Relaxed crystal structures

Li8Ga (I4/mmm), relaxed in r2SCAN:
{"group": "I4/mmm", "cell": {"a": 8.711, "c": 4.379}, "sites": [["Li", "8h", 0.344, 0.344, 0], ["Li", "8i", 0.321, 0, 0], ["Ga", "2a", 0, 0, 0]]}

Li8Mg (I4/mmm), relaxed in r2SCAN:
{"group": "I4/mmm", "cell": {"a": 10.409, "c": 3.454}, "sites": [["Li", "8h", 0.3324, 0.3324, 0], ["Li", "8i", 0.3292, 0, 0], ["Mg", "2a", 0, 0, 0]]}

Li8Ca (I4/mmm), relaxed in r2SCAN:
{"group": "I4/mmm", "cell": {"a": 9.755, "c": 4.497}, "sites": [["Li", "8h", 0.3177, 0.3177, 0], ["Li", "8i", 0.3436, 0, 0], ["Ca", "2a", 0, 0, 0]]}

Li8Sr (I4/mmm), relaxed in r2SCAN:
{"group": "I4/mmm", "cell": {"a": 9.935, "c": 4.676}, "sites": [["Li", "8h", 0.3124, 0.3124, 0], ["Li", "8i", 0.3483, 0, 0], ["Sr", "2a", 0, 0, 0]]}

Na8Ca (I4/mmm), relaxed in r2SCAN:
{"group": "I4/mmm", "cell": {"a": 12.748, "c": 4.22}, "sites": [["Na", "8h", 0.329, 0.329, 0], ["Na", "8i", 0.329, 0, 0], ["Ca", "2a", 0, 0, 0]]}

Li4SrMg4 (I4/mmm), relaxed in r2SCAN:
{"group": "I4/mmm", "cell": {"a": 9.324, "c": 5.097}, "sites": [["Mg", "8h", 0.3177, 0.3177, 0], ["Li", "8i", 0.3482, 0, 0], ["Sr", "2a", 0, 0, 0]]}

Li4CaMg4 (I4/mmm), relaxed in r2SCAN:
{"group": "I4/mmm", "cell": {"a": 9.23, "c": 4.905}, "sites": [["Mg", "8h", 0.3223, 0.3223, 0], ["Li", "8i", 0.3428, 0, 0], ["Ca", "2a", 0, 0, 0]]}

Li8Al (I4/mmm), relaxed in r2SCAN:
{"group": "I4/mmm", "cell": {"a": 8.776, "c": 4.437}, "sites": [["Li", "8h", 0.341, 0.341, 0], ["Li", "8i", 0.3247, 0, 0], ["Al", "2a", 0, 0, 0]]}

Li4YbMg4 (I4/mmm), relaxed in r2SCAN:
{"group": "I4/mmm", "cell": {"a": 9.379, "c": 4.705}, "sites": [["Mg", "8h", 0.3236, 0.3236, 0], ["Li", "8i", 0.3394, 0, 0], ["Yb", "2a", 0, 0, 0]]}

LaMg8 (I4/mmm), relaxed in r2SCAN:
{"group": "I4/mmm", "cell": {"a": 9.609, "c": 4.818}, "sites": [["Mg", "8h", 0.3244, 0.3244, 0], ["Mg", "8i", 0.3421, 0, 0], ["La", "2a", 0, 0, 0]]}

TiFe4Co4 (I4/mmm), relaxed in r2SCAN:
{"group": "I4/mmm", "cell": {"a": 8.583, "c": 2.886}, "sites": [["Co", "8h", 0.3306, 0.3306, 0], ["Fe", "8i", 0.3315, 0, 0], ["Ti", "2a", 0, 0, 0]]}
